Relaxed structures: P-4m2 AlInP2(100) [zincblende (110)] on Pa-3 RuSe2(100)

3 cells of AlInP2(100) on 2 of RuSe2(100), with [001] along [010]; the film is strained by +4.7% and −0.7% in the plane and −1.6% along its normal. The learned potential PET-MAD placed the film on the substrate, for up to three pairs of terminations. DFT then relaxed up to 6 Å on each side of the interface, with the rest of the substrate held and the rest of the film rigid, and the same atoms of each slab alone.

The strained slab of P-4m2 AlInP2(100) [zincblende (110)] alone (15 Al, 15 In and 30 P atoms), relaxed in r2SCAN+rVV10:
60
Lattice="5.9569 0 0 0 11.9137 0 0 0 32" pbc="T T F"
P 4.086 0.321 6.97
P 4.086 4.292 6.97
P 4.086 8.263 6.97
Al 5.136 2.306 7.647
Al 5.136 6.278 7.647
Al 5.136 10.249 7.647
In 2.556 0.32 9.032
In 2.556 4.292 9.032
In 2.556 8.263 9.032
P 0.956 2.306 9.184
P 0.956 6.277 9.184
P 0.956 10.248 9.184
P 4.141 0.32 11.087
Al 5.509 2.306 11.142
P 4.141 4.291 11.087
Al 5.509 6.277 11.142
P 4.141 8.263 11.087
Al 5.509 10.248 11.142
In 2.543 0.317 13.085
P 0.934 2.306 13.085
In 2.543 4.288 13.085
P 0.934 6.277 13.085
In 2.543 8.259 13.085
P 0.934 10.248 13.085
P 4.171 0.308 15.052
Al 5.524 2.296 15.052
P 4.171 4.28 15.052
Al 5.524 6.268 15.052
P 4.171 8.251 15.052
Al 5.524 10.239 15.052
In 2.543 0.317 17.02
P 0.934 2.306 17.019
In 2.543 4.288 17.02
P 0.934 6.277 17.019
In 2.543 8.259 17.02
P 0.934 10.248 17.019
P 4.171 0.308 18.986
Al 5.524 2.296 18.986
P 4.171 4.28 18.986
Al 5.524 6.268 18.986
P 4.171 8.251 18.986
Al 5.524 10.239 18.986
In 2.53 0.313 20.922
In 2.53 4.284 20.922
In 2.53 8.255 20.922
P 0.904 2.299 20.965
P 0.904 6.27 20.965
P 0.904 10.241 20.965
P 4.149 0.31 22.945
P 4.149 4.282 22.945
P 4.149 8.253 22.945
Al 5.5 2.297 22.977
Al 5.5 6.268 22.977
Al 5.5 10.239 22.977
In 2.117 0.31 24.42
In 2.117 4.282 24.42
In 2.117 8.253 24.42
P 0.766 2.295 25.009
P 0.766 6.267 25.009
P 0.766 10.238 25.009

The interface (15 Al, 15 In, 30 P, 32 Ru and 64 Se atoms), relaxed in r2SCAN+rVV10:
156
Lattice="5.9569 0 0 0 11.9137 0 0 0 56" pbc="T T F"
Se 3.707 3.687 7.048
Se 3.707 9.644 7.048
Se 5.226 0.703 7.05
Se 5.226 6.66 7.05
Ru 5.888 2.888 7.87
Ru 3.046 5.866 7.872
Ru 5.888 8.845 7.87
Ru 3.046 11.823 7.872
Se 2.259 2.216 8.38
Se 0.719 5.192 8.382
Se 2.259 8.173 8.38
Se 0.719 11.149 8.382
Se 5.238 2.257 10.016
Se 3.7 5.235 10.017
Se 5.238 8.213 10.016
Se 3.7 11.192 10.017
Ru 0.002 0.006 10.711
Ru 2.982 2.984 10.71
Ru 0.002 5.963 10.711
Ru 2.982 8.941 10.71
Se 2.253 0.734 11.428
Se 0.727 3.71 11.427
Se 2.253 6.691 11.428
Se 0.727 9.667 11.427
Se 5.243 0.714 12.981
Se 3.692 3.692 12.981
Se 5.243 6.671 12.981
Se 3.692 9.649 12.981
Ru 2.978 0 13.695
Ru 0 2.978 13.695
Ru 2.978 5.957 13.695
Ru 0 8.935 13.695
Se 2.264 2.265 14.409
Se 0.714 5.243 14.409
Se 2.264 8.221 14.409
Se 0.714 11.2 14.409
Se 5.243 2.265 15.96
Se 3.692 5.243 15.96
Se 5.243 8.221 15.96
Se 3.692 11.2 15.96
Ru 0 0 16.674
Ru 2.978 2.978 16.674
Ru 0 5.957 16.674
Ru 2.978 8.935 16.674
Se 2.264 0.714 17.388
Se 0.714 3.692 17.388
Se 2.264 6.671 17.388
Se 0.714 9.649 17.388
Se 5.243 0.714 18.938
Se 3.692 3.692 18.938
Se 5.243 6.671 18.938
Se 3.692 9.649 18.938
Ru 2.978 0 19.652
Ru 0 2.978 19.652
Ru 2.978 5.957 19.652
Ru 0 8.935 19.652
Se 2.264 2.265 20.366
Se 0.714 5.243 20.366
Se 2.264 8.221 20.366
Se 0.714 11.2 20.366
Se 5.243 2.265 21.917
Se 3.692 5.243 21.917
Se 5.243 8.221 21.917
Se 3.692 11.2 21.917
Ru 0 0 22.631
Ru 2.978 2.978 22.631
Ru 0 5.957 22.631
Ru 2.978 8.935 22.631
Se 2.264 0.714 23.344
Se 0.714 3.692 23.344
Se 2.264 6.671 23.344
Se 0.714 9.649 23.344
Se 5.241 0.72 24.871
Se 3.693 3.69 24.895
Se 5.24 6.672 24.898
Se 3.694 9.651 24.89
Ru 0.001 2.977 25.617
Ru 5.952 8.927 25.593
Ru 2.977 11.911 25.577
Ru 2.987 5.952 25.651
Se 0.718 11.186 26.248
Se 2.272 2.271 26.321
Se 0.723 5.237 26.338
Se 2.269 8.228 26.356
Se 3.671 11.223 27.844
Se 5.231 2.205 27.883
Se 3.76 5.188 27.883
Se 5.229 8.231 27.897
Ru 0 11.887 28.461
Ru 2.977 2.891 28.635
Ru 0.032 5.904 28.551
Ru 2.949 9.007 28.65
Se 2.131 0.675 29.227
Se 0.785 3.713 29.227
Se 0.703 9.7 29.258
Se 2.298 6.815 29.358
In 5.059 0.308 30.929
P 3.479 10.107 30.942
P 3.587 2.443 30.991
P 3.745 6.315 31.173
In 5.233 8.429 31.305
In 5.227 4.209 31.355
P 0.858 0.314 32.895
Al 2.259 2.278 32.948
Al 2.252 10.261 32.949
P 1.004 4.324 33.132
Al 2.318 6.294 33.116
P 0.977 8.243 33.117
In 5.299 0.322 34.941
P 3.638 2.279 34.949
P 3.636 10.281 34.949
In 5.247 4.256 35.032
P 3.702 6.28 35.035
In 5.24 8.304 35.03
P 0.942 0.32 36.956
Al 2.295 2.308 36.956
P 0.942 4.292 36.956
Al 2.295 6.28 36.956
P 0.942 8.263 36.956
Al 2.295 10.251 36.956
In 5.271 0.329 38.923
P 3.662 2.318 38.923
In 5.271 4.3 38.923
P 3.662 6.289 38.923
In 5.271 8.271 38.923
P 3.662 10.26 38.923
P 0.942 0.32 40.89
Al 2.295 2.308 40.89
P 0.942 4.292 40.89
Al 2.295 6.28 40.89
P 0.942 8.263 40.89
Al 2.295 10.251 40.89
In 5.271 0.329 42.858
P 3.662 2.318 42.857
In 5.271 4.3 42.858
P 3.662 6.289 42.857
In 5.271 8.271 42.858
P 3.662 10.26 42.857
Al 2.278 2.321 44.797
Al 2.278 6.292 44.797
Al 2.278 10.263 44.797
P 0.916 0.335 44.851
P 0.916 4.306 44.851
P 0.916 8.278 44.851
P 3.683 2.318 46.75
P 3.683 6.29 46.75
P 3.683 10.261 46.75
In 5.279 0.332 46.898
In 5.279 4.303 46.898
In 5.279 8.275 46.898
Al 1.914 2.321 48.294
Al 1.914 6.292 48.294
Al 1.914 10.263 48.294
P 0.857 0.332 48.952
P 0.857 4.304 48.952
P 0.857 8.275 48.952

The strained slab of P-4m2 AlInP2(100) [zincblende (110)] alone (15 Al, 15 In and 30 P atoms), relaxed in r2SCAN+rVV10:
60
Lattice="5.9569 0 0 0 11.9137 0 0 0 32" pbc="T T F"
P 3.487 2.293 6.988
P 3.486 6.264 6.988
P 3.487 10.235 6.988
In 4.848 0.307 7.566
In 4.849 4.279 7.566
In 4.849 8.249 7.566
Al 2.277 2.293 9.02
Al 2.277 6.265 9.02
Al 2.277 10.236 9.02
P 0.918 0.308 9.052
P 0.918 4.279 9.051
P 0.918 8.25 9.051
P 3.623 2.295 11.04
P 3.623 6.266 11.04
P 3.623 10.237 11.04
In 5.246 0.309 11.063
In 5.246 4.28 11.063
In 5.246 8.251 11.063
P 0.924 0.305 13.014
Al 2.277 2.293 13.014
P 0.924 4.277 13.014
Al 2.277 6.265 13.014
P 0.924 8.248 13.014
Al 2.277 10.236 13.014
In 5.254 0.314 14.982
P 3.644 2.303 14.981
In 5.254 4.285 14.982
P 3.644 6.274 14.981
In 5.254 8.256 14.982
P 3.644 10.245 14.981
P 0.924 0.305 16.949
Al 2.277 2.293 16.949
P 0.924 4.277 16.949
Al 2.277 6.265 16.949
P 0.924 8.248 16.949
Al 2.277 10.236 16.949
In 5.254 0.314 18.916
P 3.644 2.303 18.916
In 5.254 4.285 18.916
P 3.644 6.274 18.916
In 5.254 8.256 18.916
P 3.644 10.245 18.916
P 0.898 0.32 20.909
Al 2.26 2.306 20.856
P 0.898 4.292 20.909
Al 2.26 6.277 20.856
P 0.898 8.263 20.909
Al 2.26 10.248 20.856
P 3.665 2.303 22.809
P 3.665 6.275 22.809
P 3.665 10.246 22.809
In 5.261 0.317 22.956
In 5.261 4.288 22.956
In 5.261 8.26 22.956
Al 1.897 2.306 24.353
Al 1.897 6.277 24.353
Al 1.897 10.248 24.353
P 0.84 0.317 25.011
P 0.84 4.289 25.011
P 0.84 8.26 25.011
